Relaxed point defects in Sc2O3 (R-3c)

Each is one defect in a periodic cell, named by the atoms that it adds and removes. Nearby atoms may have rearranged, and its site needn't be the most stable one. Unless it was free, the lattice is the bulk crystal's, which may come from another functional.

One interstitial Na atom (NaO114Sc76, charge +1), relaxed in r2SCAN:
191
Lattice="0 0 -14.2216 7.999 10.7758 4.7405 13.3316 -1.5394 -4.7405" pbc="T T T"
O 14.401 -0.001 -17.777
Sc 10.675 -0.015 -16.271
O 7.205 -0.154 -15.408
O 12.538 -0.154 -15.404
O 15.194 1.699 -15.409
O 15.2 4.465 -15.408
O 9.904 1.661 -15.293
O 12.273 3.129 -15.293
Sc 7.987 1.532 -14.517
Sc 13.343 1.533 -14.517
Sc 16.001 6.16 -14.541
Sc 16.003 3.08 -13.901
Sc 18.667 7.694 -13.897
Sc 10.665 3.079 -13.736
O 8.778 0.147 -13.024
O 3.459 0.164 -13.039
O 14.135 0.152 -13.034
O 6.395 1.536 -13.034
O 11.75 1.525 -12.996
O 3.458 2.923 -13.038
O 8.778 2.916 -12.995
O 14.148 2.91 -13.025
O 11.468 4.795 -12.995
O 16.797 4.779 -13.037
O 14.414 6.167 -13.042
O 16.8 7.544 -13.035
O 19.465 9.409 -13.042
Sc 5.324 -0.008 -12.172
Sc 10.657 -0.028 -12.184
Sc 7.979 4.639 -12.184
Sc 13.359 4.625 -12.184
Sc 16.002 9.242 -12.173
Sc 2.669 1.542 -11.529
Sc 7.971 1.532 -11.519
Sc 13.351 1.518 -11.519
Sc 5.322 6.161 -11.53
Sc 10.673 6.185 -11.519
Sc 16.006 6.165 -11.53
O 1.594 0.001 -10.668
O 6.916 -0.01 -10.66
O 12.261 -0.022 -10.678
O 4.533 1.379 -10.665
O 9.862 1.362 -10.707
O 15.214 1.376 -10.66
O 7.182 3.247 -10.679
O 12.553 3.241 -10.708
O 4.256 4.615 -10.67
O 9.58 4.632 -10.707
O 14.935 4.621 -10.668
O 7.195 6.006 -10.668
O 12.553 6.01 -10.678
O 17.871 5.994 -10.664
O 9.865 7.87 -10.66
O 15.2 7.861 -10.67
O 12.259 9.24 -10.664
O 17.596 9.235 -10.668
Sc 10.665 3.078 -9.969
Sc 5.327 3.078 -9.801
Sc 16.004 3.078 -9.803
Sc 7.997 7.702 -9.803
Sc 13.333 7.702 -9.801
Sc 18.664 7.693 -9.801
Sc 5.328 -0.002 -9.161
Sc 10.665 -0.014 -9.186
Sc 7.987 4.625 -9.186
Sc 13.343 4.625 -9.186
Sc 10.665 9.241 -9.16
Sc 15.995 9.231 -9.161
O 11.513 1.71 -8.411
O 9.057 3.028 -8.41
O 11.426 4.497 -8.411
O 3.461 -0.164 -8.298
O 8.803 -0.16 -8.299
O 14.132 -0.156 -8.294
O 6.13 1.693 -8.294
O 3.743 3.081 -8.292
O 14.402 3.085 -8.299
O 6.136 4.459 -8.294
O 16.795 4.46 -8.292
O 8.791 6.311 -8.299
O 14.124 6.311 -8.293
O 6.404 7.697 -8.293
O 11.732 7.698 -8.294
O 17.07 7.694 -8.297
O 8.797 9.076 -8.292
O 14.129 9.072 -8.291
O 19.464 9.063 -8.301
Sc 2.676 1.536 -7.431
Sc 7.991 1.524 -7.432
Sc 13.349 1.541 -7.432
Sc 5.329 6.155 -7.433
Sc 10.655 6.172 -7.432
Sc 15.997 6.161 -7.433
Sc 8.002 10.771 -7.428
Sc 10.665 3.078 -7.122
Sc 13.329 -1.533 -6.789
Sc 5.34 3.078 -6.789
Sc 16.004 3.079 -6.793
Sc 7.995 7.702 -6.793
Sc 13.326 7.691 -6.789
Sc 18.667 7.686 -6.79
O 9.635 1.572 -5.97
O 12.486 2.94 -5.97
O 9.875 4.724 -5.97
O 1.872 0.157 -5.924
O 7.216 0.163 -5.921
O 12.523 0.173 -5.924
O 4.268 1.538 -5.926
O 14.915 1.55 -5.92
O 7.22 2.923 -5.924
O 4.541 4.774 -5.924
O 15.201 4.775 -5.925
O 12.252 6.14 -5.924
O 6.929 6.158 -5.926
O 17.586 6.157 -5.923
O 9.864 7.524 -5.92
O 15.195 7.535 -5.923
O 7.2 9.397 -5.929
O 12.528 9.389 -5.926
O 17.864 9.385 -5.927
Sc 5.332 -0.004 -5.065
Sc 10.654 -0.017 -5.072
Sc 7.991 4.636 -5.073
Sc 13.352 4.616 -5.072
Sc 10.662 9.24 -5.065
Sc 15.994 9.231 -5.062
Na 10.667 3.079 -4.744
Sc 2.67 1.538 -4.42
Sc 7.979 1.541 -4.409
Sc 13.34 1.521 -4.409
Sc 5.329 6.156 -4.416
Sc 10.677 6.174 -4.409
Sc 15.999 6.162 -4.416
Sc 8.001 10.77 -4.418
O 3.744 0 -3.557
O 9.078 0.016 -3.558
O 6.131 1.383 -3.555
O 3.461 3.237 -3.553
O 14.111 3.235 -3.557
O 6.415 4.607 -3.561
O 17.062 4.62 -3.554
O 8.807 5.985 -3.557
O 14.114 5.995 -3.56
O 6.133 7.848 -3.555
O 11.464 7.854 -3.555
O 16.795 7.856 -3.552
O 9.071 9.23 -3.557
O 14.404 9.238 -3.552
O 19.734 9.241 -3.553
O 11.454 1.433 -3.512
O 8.846 3.218 -3.513
O 11.696 4.584 -3.512
Sc 5.327 3.078 -2.688
Sc 15.991 3.08 -2.692
Sc 8.002 7.69 -2.691
Sc 13.334 7.702 -2.687
Sc 18.667 7.695 -2.692
Sc 10.665 3.079 -2.361
Sc 15.995 9.231 -2.053
Sc 5.333 -0.004 -2.048
Sc 7.981 4.617 -2.05
Sc 13.339 4.633 -2.049
Sc 10.662 9.238 -2.048
O 1.867 -0.151 -1.185
O 4.535 1.698 -1.189
O 6.929 3.072 -1.183
O 4.538 4.459 -1.188
O 7.198 6.313 -1.186
O 12.528 6.317 -1.182
O 17.869 6.322 -1.182
O 9.596 7.692 -1.186
O 14.925 7.695 -1.187
O 7.207 9.075 -1.189
O 12.534 9.078 -1.187
O 17.865 9.079 -1.184
O 9.818 4.447 -1.071
Sc 2.67 1.54 -0.324
Sc 5.329 6.159 -0.32
Sc 10.665 6.171 -0.295
Sc 8.002 10.771 -0.32
Sc 5.326 3.079 0.322
Sc 7.995 7.701 0.321
Sc 13.335 7.701 0.322
O 6.115 4.781 1.179
O 9.069 6.179 1.197
O 6.127 7.54 1.184
O 11.465 7.547 1.188
O 8.791 9.397 1.19
O 14.134 9.398 1.183
Sc 10.663 9.247 2.05
O 6.927 9.243 3.558

One interstitial Al atom (AlO48Sc32, charge +2, atomic moments summing to 0.8 μB), relaxed in r2SCAN:
81
Lattice="-5.3327 -9.2364 0 -10.6653 0 0 -5.3327 -3.0788 -9.4811" pbc="T T T"
Sc -10.658 -9.253 -9.203
Sc -13.347 -4.617 -9.201
Sc -7.987 -4.606 -9.205
Sc -16 -9.238 -8.951
O -9.781 -7.545 -8.466
O -12.308 -6.23 -8.457
O -9.906 -4.701 -8.468
O -9.59 -10.775 -8.293
O -15.196 -4.78 -8.293
O -7.209 -2.925 -8.289
O -14.903 -10.786 -8.212
O -17.881 -9.411 -8.206
O -12.475 -9.381 -8.225
O -15.198 -7.513 -8.219
O -6.968 -6.116 -8.229
O -12.551 -2.981 -8.221
Sc -13.34 -7.689 -7.412
Sc -8.006 -7.712 -7.417
Sc -10.649 -3.08 -7.414
Sc -5.332 -3.08 -7.45
Sc -10.662 -6.157 -7.263
Sc -18.675 -10.787 -6.76
Sc -13.318 -10.784 -6.762
Sc -15.992 -6.145 -6.764
O -16.798 -10.99 -5.896
O -11.45 -10.95 -5.912
O -14.071 -9.053 -5.887
O -8.812 -9.063 -5.91
O -17.115 -7.663 -5.898
O -14.105 -6.311 -5.907
O -6.122 -4.449 -5.913
O -14.422 -3.082 -5.91
O -9.077 -3.104 -5.908
O -11.586 -7.475 -5.831
O -9.065 -6.301 -5.827
O -11.341 -4.703 -5.829
Sc -10.683 -9.259 -5.092
Sc -15.997 -9.236 -5.06
Sc -13.338 -4.593 -5.088
Sc -7.968 -4.626 -5.095
Al -10.663 -6.159 -4.74
Sc -13.36 -7.692 -4.385
Sc -7.99 -7.724 -4.392
Sc -10.645 -3.059 -4.389
Sc -5.331 -3.081 -4.42
O -9.987 -7.615 -3.651
O -12.264 -6.017 -3.654
O -12.251 -9.214 -3.572
O -6.907 -9.236 -3.57
O -15.206 -7.869 -3.567
O -7.224 -6.007 -3.574
O -9.742 -4.843 -3.65
O -4.213 -4.654 -3.583
O -12.516 -3.255 -3.57
O -7.257 -3.265 -3.593
O -9.878 -1.368 -3.568
O -4.53 -1.327 -3.584
Sc -5.336 -6.173 -2.716
Sc -8.011 -1.534 -2.719
Sc -2.653 -1.531 -2.72
Sc -10.667 -6.161 -2.218
Sc -10.679 -9.239 -2.065
Sc -13.323 -4.606 -2.063
Sc -7.988 -4.629 -2.068
Sc -15.996 -9.238 -2.03
O -8.777 -9.337 -1.258
O -14.36 -6.202 -1.251
O -6.13 -4.805 -1.261
O -8.854 -2.936 -1.256
O -3.448 -2.907 -1.274
O -6.426 -1.532 -1.268
O -14.119 -9.393 -1.191
O -6.132 -7.538 -1.187
O -11.739 -1.543 -1.188
O -11.422 -7.617 -1.012
O -9.021 -6.089 -1.023
O -11.548 -4.773 -1.014
Sc -5.328 -3.08 -0.528
Sc -13.342 -7.711 -0.274
Sc -7.981 -7.701 -0.279
Sc -10.67 -3.065 -0.277

One interstitial Al atom (AlO114Sc76, charge +3), relaxed in r2SCAN:
191
Lattice="0 0 -14.2216 7.999 10.7758 4.7405 13.3316 -1.5394 -4.7405" pbc="T T T"
O 11.48 -1.298 -17.808
O 14.393 0.007 -17.777
Sc 10.642 -0.042 -16.262
O 7.211 -0.157 -15.411
O 12.528 -0.125 -15.437
O 15.194 1.706 -15.411
O 15.2 4.472 -15.413
O 9.909 1.635 -15.263
O 12.293 3.147 -15.264
Sc 7.979 1.524 -14.504
Sc 13.354 1.531 -14.505
Sc 16.011 6.167 -14.533
Sc 16.008 3.078 -13.894
Sc 18.674 7.7 -13.895
Sc 10.665 3.079 -13.664
O 3.457 2.926 -13.05
O 8.766 0.143 -13.02
O 14.133 0.149 -13.04
O 3.452 0.178 -13.048
O 6.393 1.54 -13.04
O 11.751 1.523 -12.985
O 8.774 2.916 -12.984
O 14.156 2.903 -13.02
O 11.469 4.798 -12.985
O 16.8 4.781 -13.035
O 14.421 6.17 -13.044
O 16.812 7.547 -13.031
Sc 5.318 -0.004 -12.179
Sc 10.65 -0.034 -12.19
Sc 7.976 4.648 -12.19
Sc 13.368 4.623 -12.19
Sc 15.989 9.233 -12.174
Sc 2.667 1.543 -11.526
Sc 7.962 1.535 -11.512
Sc 13.353 1.51 -11.513
Sc 5.321 6.169 -11.524
Sc 10.679 6.192 -11.512
Sc 16.012 6.162 -11.524
O 1.589 -0.006 -10.672
O 6.909 -0.012 -10.658
O 12.259 -0.033 -10.683
O 4.529 1.378 -10.667
O 9.861 1.36 -10.717
O 15.219 1.371 -10.658
O 12.555 3.242 -10.718
O 7.172 3.255 -10.683
O 4.252 4.622 -10.671
O 9.578 4.635 -10.717
O 14.937 4.618 -10.663
O 7.196 6.009 -10.663
O 12.563 6.015 -10.683
O 17.878 5.98 -10.655
O 9.866 7.877 -10.658
O 15.206 7.861 -10.67
O 12.259 9.243 -10.667
O 17.603 9.231 -10.672
Sc 10.665 3.079 -10.039
Sc 5.321 3.081 -9.809
Sc 16.002 3.072 -9.8
Sc 8.002 7.705 -9.8
Sc 13.337 7.705 -9.808
Sc 18.665 7.681 -9.793
Sc 5.319 -0.008 -9.17
Sc 10.668 -0.025 -9.198
Sc 7.975 4.628 -9.198
Sc 13.35 4.633 -9.198
Sc 15.991 9.228 -9.154
Sc 10.664 9.252 -9.169
O 11.537 1.702 -8.44
O 9.036 3.012 -8.439
O 11.421 4.523 -8.439
O 3.452 -0.178 -8.307
O 14.138 -0.152 -8.29
O 8.821 -0.137 -8.266
O 6.129 1.686 -8.29
O 3.745 3.076 -8.292
O 14.372 3.09 -8.266
O 6.135 4.453 -8.292
O 16.798 4.452 -8.289
O 8.802 6.283 -8.266
O 14.119 6.314 -8.291
O 6.409 7.703 -8.29
O 11.726 7.702 -8.29
O 17.069 7.69 -8.295
O 8.804 9.068 -8.282
O 14.122 9.072 -8.291
O 19.462 9.056 -8.304
Sc 2.676 1.529 -7.438
Sc 7.95 1.539 -7.442
Sc 13.356 1.499 -7.442
Sc 5.331 6.155 -7.436
Sc 10.688 6.199 -7.44
Sc 15.995 6.16 -7.437
Sc 8.009 10.773 -7.425
Sc 10.665 3.079 -7.253
Sc 5.324 3.084 -6.788
Sc 16.006 3.086 -6.796
Sc 7.988 7.701 -6.796
Sc 13.339 7.701 -6.788
Sc 18.659 7.682 -6.783
O 1.875 0.156 -5.926
O 7.281 0.186 -5.896
O 12.524 0.181 -5.928
O 4.276 1.529 -5.929
O 14.862 1.597 -5.896
O 7.226 2.918 -5.927
O 4.541 4.771 -5.912
O 15.189 4.772 -5.926
O 12.245 6.138 -5.927
O 6.936 6.15 -5.926
O 17.569 6.158 -5.915
O 9.85 7.455 -5.895
O 15.192 7.536 -5.912
O 7.193 9.405 -5.94
O 12.516 9.387 -5.93
O 17.86 9.385 -5.922
O 9.759 1.76 -5.829
O 12.26 2.955 -5.829
O 9.976 4.523 -5.829
Sc 5.34 -0.007 -5.066
Sc 10.656 -0.027 -5.088
Sc 7.98 4.64 -5.088
Sc 13.36 4.624 -5.088
Sc 10.654 9.234 -5.067
Sc 15.989 9.236 -5.059
Al 10.665 3.08 -4.741
Sc 2.68 1.533 -4.429
Sc 7.971 1.534 -4.393
Sc 13.35 1.518 -4.394
Sc 5.33 6.147 -4.414
Sc 10.674 6.185 -4.393
Sc 15.99 6.166 -4.414
Sc 7.995 10.769 -4.422
O 11.354 1.636 -3.653
O 9.07 3.204 -3.653
O 11.57 4.398 -3.652
O 3.76 -0.001 -3.566
O 9.085 0.02 -3.554
O 6.141 1.385 -3.555
O 14.104 3.24 -3.554
O 6.468 4.561 -3.586
O 17.054 4.629 -3.552
O 8.806 5.977 -3.554
O 14.048 5.973 -3.585
O 6.128 7.837 -3.551
O 11.461 7.844 -3.555
O 9.068 9.228 -3.569
O 19.739 9.245 -3.551
O 3.45 3.235 -3.542
O 16.786 7.857 -3.549
O 14.408 9.249 -3.541
Sc 5.325 3.071 -2.685
Sc 16.005 3.074 -2.693
Sc 7.999 7.707 -2.692
Sc 13.329 7.708 -2.685
Sc 18.667 7.698 -2.696
Sc 10.664 3.079 -2.228
Sc 15.999 9.226 -2.055
Sc 5.335 -0.003 -2.044
Sc 13.379 4.62 -2.04
Sc 7.974 4.66 -2.04
Sc 10.662 9.236 -2.045
O 1.87 -0.14 -1.189
O 4.532 1.705 -1.192
O 6.959 3.068 -1.215
O 4.548 4.461 -1.199
O 7.191 6.31 -1.191
O 12.508 6.295 -1.215
O 17.878 6.336 -1.174
O 9.59 7.689 -1.189
O 14.921 7.685 -1.199
O 7.202 9.07 -1.189
O 12.542 9.077 -1.191
O 17.868 9.09 -1.185
O 9.792 4.456 -1.042
Sc 2.669 1.55 -0.326
Sc 5.318 6.164 -0.312
Sc 10.661 6.182 -0.283
Sc 8.003 10.766 -0.327
Sc 5.328 3.086 0.318
Sc 7.994 7.707 0.327
Sc 13.339 7.698 0.319
O 6.109 4.787 1.177
O 9.071 6.191 1.202
O 6.123 7.542 1.186
O 11.468 7.548 1.182
O 8.794 9.403 1.189
O 14.137 9.398 1.172
Sc 10.669 9.251 2.043
Sc 7.998 10.766 2.692
O 6.929 9.245 3.569

One interstitial Mg atom (MgO48Sc32), loosely relaxed in r2SCAN:
81
Lattice="-5.3327 -9.2364 0 -10.6653 0 0 -5.3327 -3.0788 -9.4811" pbc="T T T"
Sc -7.99 -4.616 -9.441
Sc -16.034 -9.264 -9.142
Sc -10.631 -9.256 -9.138
Sc -13.336 -4.583 -9.143
O -12.611 -9.274 -8.404
O -15.054 -7.54 -8.404
O -12.322 -6.276 -8.393
O -14.911 -10.779 -8.294
O -9.563 -10.78 -8.298
O -17.879 -9.423 -8.292
O -9.876 -7.528 -8.291
O -15.208 -4.793 -8.3
O -12.546 -2.902 -8.297
O -6.991 -6.037 -8.194
O -9.732 -4.78 -8.194
O -7.278 -3.051 -8.184
Sc -7.998 -7.737 -7.453
Sc -5.294 -3.065 -7.451
Sc -10.698 -3.056 -7.449
Sc -13.331 -7.708 -7.15
Sc -18.664 -10.775 -6.785
Sc -13.338 -10.737 -6.786
Sc -15.952 -6.171 -6.786
Sc -10.693 -6.19 -6.776
Sc -7.994 -4.612 -6.736
O -16.79 -10.926 -5.956
O -11.435 -10.884 -6.019
O -8.809 -9.072 -5.959
O -17.036 -7.741 -6.013
O -8.809 -6.319 -5.966
O -11.516 -4.468 -6.006
O -6.113 -4.469 -5.975
O -14.401 -3.092 -5.958
O -9.078 -3.07 -5.96
O -14.117 -9.107 -5.828
O -11.721 -7.674 -5.836
O -14.157 -6.32 -5.834
Sc -16.008 -9.245 -5.041
Sc -10.654 -9.247 -5.042
Sc -13.334 -4.609 -5.043
Sc -8.004 -7.688 -4.46
Sc -10.657 -3.086 -4.459
Sc -5.345 -3.091 -4.459
Sc -13.337 -7.701 -4.304
O -6.921 -9.246 -3.611
O -9.858 -7.84 -3.555
O -7.077 -6.22 -3.552
Mg -8.007 -4.624 -3.551
O -4.285 -4.621 -3.556
O -12.548 -3.246 -3.603
O -7.085 -3.026 -3.567
O -9.86 -1.398 -3.555
O -4.539 -1.375 -3.606
O -12.249 -9.235 -3.508
O -15.201 -7.865 -3.499
O -12.548 -5.997 -3.503
O -9.852 -4.618 -3.547
Sc -2.668 -1.539 -2.807
Sc -10.659 -6.159 -2.651
Sc -8.002 -1.558 -2.654
Sc -5.341 -6.151 -2.646
Sc -15.986 -9.234 -2.07
Sc -10.676 -9.232 -2.067
Sc -13.331 -4.631 -2.067
O -8.781 -9.373 -1.284
O -3.494 -2.924 -1.27
O -11.721 -1.566 -1.279
O -14.139 -9.401 -1.156
O -11.456 -7.55 -1.153
O -6.107 -7.592 -1.096
O -9.076 -6.172 -1.145
O -14.403 -6.144 -1.148
O -11.521 -4.776 -1.095
O -6.118 -4.769 -1.137
O -8.805 -2.915 -1.148
O -6.372 -1.501 -1.102
Sc -8.003 -4.626 -0.373
Sc -13.333 -7.7 -0.326
Sc -8.01 -7.742 -0.324
Sc -10.696 -3.054 -0.33
Sc -5.289 -3.071 -0.328

One interstitial Mg atom (MgO114Sc76, charge +2), relaxed in r2SCAN:
191
Lattice="0 0 -14.2216 7.999 10.7758 4.7405 13.3316 -1.5394 -4.7405" pbc="T T T"
O 14.412 0.016 -17.778
Sc 13.33 -1.54 -16.913
Sc 15.999 3.078 -16.488
Sc 10.666 -0.002 -16.266
O 12.54 -0.156 -15.409
O 7.202 -0.144 -15.408
O 9.865 1.702 -15.41
O 12.277 3.068 -15.421
O 15.242 1.642 -15.266
O 15.133 4.451 -15.266
Sc 8.001 1.545 -14.544
Sc 13.315 1.526 -14.507
Sc 15.995 6.179 -14.507
Sc 10.659 3.082 -13.9
Sc 18.671 7.701 -13.9
Sc 15.998 3.079 -13.686
O 3.475 0.208 -13.058
O 3.394 3.073 -13.059
O 14.102 0.143 -13.019
O 8.789 0.17 -13.04
O 6.398 1.541 -13.034
O 11.726 1.537 -13.036
O 8.791 2.923 -13.042
O 14.108 2.914 -12.985
O 11.445 4.784 -13.045
O 16.801 4.797 -12.986
O 14.404 6.188 -13.019
O 16.8 7.549 -13.035
O 19.467 9.398 -13.042
Sc 5.34 -0.006 -12.167
Sc 10.654 -0.008 -12.174
Sc 8 4.617 -12.172
Sc 13.309 4.645 -12.19
Sc 15.997 9.251 -12.174
Sc 2.662 1.513 -11.531
Sc 8.001 1.541 -11.525
Sc 13.296 1.533 -11.513
Sc 5.357 6.167 -11.531
Sc 10.653 6.163 -11.529
Sc 16.01 6.191 -11.513
O 1.602 -0.001 -10.671
O 6.925 -0.005 -10.669
O 12.244 -0.011 -10.658
O 4.536 1.401 -10.681
O 9.864 1.378 -10.665
O 15.195 1.36 -10.717
O 7.196 3.241 -10.668
O 12.508 3.253 -10.684
O 9.587 4.619 -10.669
O 14.911 4.633 -10.718
O 7.199 6.007 -10.671
O 12.528 6.008 -10.667
O 17.894 6.014 -10.684
O 9.875 7.867 -10.662
O 15.198 7.875 -10.658
O 12.26 9.243 -10.66
O 17.591 9.242 -10.665
O 4.288 4.681 -10.525
Sc 15.998 3.079 -10.017
Sc 5.352 3.07 -9.766
Sc 10.657 3.079 -9.805
Sc 8.007 7.701 -9.798
Sc 13.331 7.704 -9.802
Sc 18.669 7.704 -9.805
Sc 5.333 -0.008 -9.159
Sc 10.658 -0.004 -9.163
Sc 8.007 4.618 -9.157
Sc 13.312 4.626 -9.196
Sc 10.671 9.237 -9.158
Sc 15.998 9.245 -9.164
O 14.377 3.015 -8.437
O 16.754 4.515 -8.437
O 3.466 -0.177 -8.304
O 8.79 -0.17 -8.3
O 14.147 -0.149 -8.281
O 6.137 1.689 -8.295
O 11.466 1.69 -8.291
O 9.078 3.078 -8.293
O 6.156 4.444 -8.279
O 11.469 4.456 -8.294
O 8.8 6.319 -8.297
O 14.128 6.295 -8.281
O 6.42 7.708 -8.305
O 11.739 7.701 -8.293
O 17.061 7.697 -8.291
O 8.808 9.085 -8.294
O 14.133 9.07 -8.287
O 19.457 9.072 -8.293
O 3.753 3.064 -8.244
Sc 2.654 1.506 -7.449
Sc 8.012 1.534 -7.433
Sc 13.308 1.53 -7.43
Sc 5.368 6.164 -7.449
Sc 10.663 6.155 -7.437
Sc 16.002 6.183 -7.431
Sc 15.999 3.079 -7.214
Sc 5.355 3.051 -6.772
Sc 10.665 3.08 -6.789
Sc 8.01 7.705 -6.788
Sc 13.323 7.701 -6.795
Sc 18.666 7.697 -6.79
O 4.556 4.782 -5.977
O 1.865 0.148 -5.926
O 7.207 0.157 -5.925
O 12.584 0.173 -5.905
O 4.261 1.509 -5.942
O 9.606 1.533 -5.927
O 15.025 1.676 -5.903
O 7.219 2.913 -5.918
O 12.554 2.921 -5.924
O 15.27 4.623 -5.903
O 9.874 4.773 -5.92
O 17.584 6.141 -5.924
O 6.938 6.159 -5.927
O 12.266 6.155 -5.927
O 9.875 7.526 -5.922
O 15.189 7.488 -5.904
O 7.206 9.4 -5.929
O 12.529 9.402 -5.935
O 17.855 9.387 -5.927
Sc 5.337 -0.008 -5.064
Sc 10.669 -0.005 -5.063
Sc 8.006 4.615 -5.063
Sc 13.321 4.641 -5.085
Sc 10.665 9.227 -5.058
Sc 15.992 9.236 -5.063
Sc 21.324 9.232 -5.062
Mg 15.997 3.078 -4.741
Sc 2.669 1.518 -4.455
Sc 5.35 6.171 -4.455
Sc 8.007 1.535 -4.423
Sc 13.306 1.541 -4.395
Sc 10.663 6.152 -4.418
Sc 16.012 6.179 -4.395
Sc 7.994 10.768 -4.416
O 3.532 3.246 -3.697
O 3.739 0.006 -3.553
O 9.085 0 -3.56
O 11.468 1.385 -3.553
O 14.297 3.22 -3.578
O 16.971 4.481 -3.578
O 11.775 4.583 -3.576
O 8.799 5.995 -3.553
O 14.14 5.983 -3.556
O 11.463 7.842 -3.554
O 16.796 7.849 -3.553
O 6.124 7.852 -3.554
O 9.072 9.231 -3.556
O 14.403 9.23 -3.561
O 6.136 1.387 -3.55
O 8.788 3.237 -3.547
O 6.387 4.628 -3.541
O 19.74 9.243 -3.547
Sc 5.353 3.062 -2.69
Sc 10.657 3.075 -2.686
Sc 7.998 7.7 -2.696
Sc 13.333 7.698 -2.691
Sc 18.664 7.706 -2.686
Sc 8.007 4.622 -2.055
Sc 13.312 4.634 -2.05
Sc 5.331 -0.002 -2.049
Sc 10.667 9.223 -2.047
Sc 15.995 9.238 -2.045
O 1.868 -0.153 -1.187
O 4.525 1.714 -1.184
O 6.889 3.114 -1.164
O 4.368 4.476 -1.162
O 9.877 4.46 -1.194
O 7.197 6.312 -1.187
O 12.529 6.309 -1.19
O 17.85 6.306 -1.2
O 9.58 7.697 -1.181
O 14.926 7.691 -1.187
O 7.196 9.075 -1.179
O 12.537 9.072 -1.188
O 17.872 9.078 -1.187
Sc 2.652 1.518 -0.345
Sc 5.358 6.156 -0.345
Sc 10.658 6.162 -0.317
Sc 5.344 3.056 0.345
Sc 7.995 7.702 0.323
Sc 13.328 7.705 0.324
O 6.11 4.775 1.184
O 9.059 6.164 1.187
O 6.081 7.523 1.164
O 11.458 7.54 1.184
O 8.791 9.394 1.188
O 14.126 9.401 1.189
Sc 10.668 9.236 2.045
Sc 7.999 10.767 2.686
O 6.923 9.229 3.547

One interstitial Cu atom (CuO48Sc32, charge +3, atomic moments summing to 1.8 μB), loosely relaxed in r2SCAN:
81
Lattice="-5.3327 -9.2364 0 -10.6653 0 0 -5.3327 -3.0788 -9.4811" pbc="T T T"
Sc -10.657 -9.263 -9.19
Sc -13.339 -4.622 -9.189
Sc -7.979 -4.62 -9.188
Sc -15.992 -9.249 -8.948
O -9.79 -7.539 -8.434
O -12.279 -6.238 -8.437
O -9.906 -4.734 -8.436
O -9.58 -10.778 -8.292
O -15.187 -4.796 -8.289
O -7.203 -2.932 -8.291
O -14.895 -10.785 -8.225
O -17.869 -9.425 -8.224
O -12.48 -9.393 -8.235
O -15.206 -7.532 -8.224
O -6.953 -6.134 -8.235
O -12.538 -2.977 -8.235
Sc -5.323 -3.089 -7.452
Sc -13.351 -7.704 -7.429
Sc -7.983 -7.734 -7.428
Sc -10.637 -3.073 -7.43
Sc -10.661 -6.17 -7.217
Sc -18.671 -10.798 -6.76
Sc -13.305 -10.796 -6.759
Sc -15.993 -6.148 -6.759
O -16.792 -10.997 -5.899
O -11.44 -10.956 -5.91
O -14.072 -9.069 -5.898
O -8.795 -9.068 -5.912
O -17.103 -7.676 -5.896
O -11.609 -7.55 -5.868
O -14.097 -6.332 -5.914
O -8.985 -6.305 -5.869
O -11.376 -4.651 -5.872
O -6.119 -4.453 -5.91
O -14.412 -3.095 -5.909
O -9.076 -3.108 -5.912
Sc -10.653 -9.286 -5.08
Sc -15.988 -9.247 -5.057
Sc -13.355 -4.611 -5.083
Sc -7.958 -4.612 -5.081
Cu -10.657 -6.17 -4.738
Sc -13.355 -7.729 -4.394
Sc -7.958 -7.727 -4.393
Sc -10.658 -3.053 -4.394
Sc -5.326 -3.092 -4.419
O -12.236 -9.232 -3.563
O -6.902 -9.244 -3.566
O -15.195 -7.885 -3.566
O -9.937 -7.687 -3.603
O -12.329 -6.033 -3.607
O -7.216 -6.006 -3.56
O -9.704 -4.789 -3.608
O -4.21 -4.662 -3.58
O -12.518 -3.27 -3.564
O -7.242 -3.27 -3.577
O -9.874 -1.381 -3.565
O -4.522 -1.342 -3.575
Sc -5.319 -6.19 -2.717
Sc -8.009 -1.542 -2.716
Sc -2.642 -1.541 -2.715
Sc -10.654 -6.166 -2.259
Sc -10.676 -9.265 -2.045
Sc -15.99 -9.249 -2.024
Sc -13.331 -4.603 -2.048
Sc -7.963 -4.635 -2.046
O -6.107 -4.805 -1.251
O -3.446 -2.913 -1.25
O -6.42 -1.551 -1.25
O -14.111 -9.405 -1.185
O -8.776 -9.36 -1.24
O -6.126 -7.541 -1.187
O -14.361 -6.201 -1.24
O -8.834 -2.944 -1.24
O -11.734 -1.558 -1.182
O -11.409 -7.603 -1.039
O -9.036 -6.099 -1.038
O -11.525 -4.798 -1.041
Sc -5.324 -3.087 -0.526
Sc -13.337 -7.715 -0.287
Sc -7.975 -7.714 -0.287
Sc -10.658 -3.074 -0.285
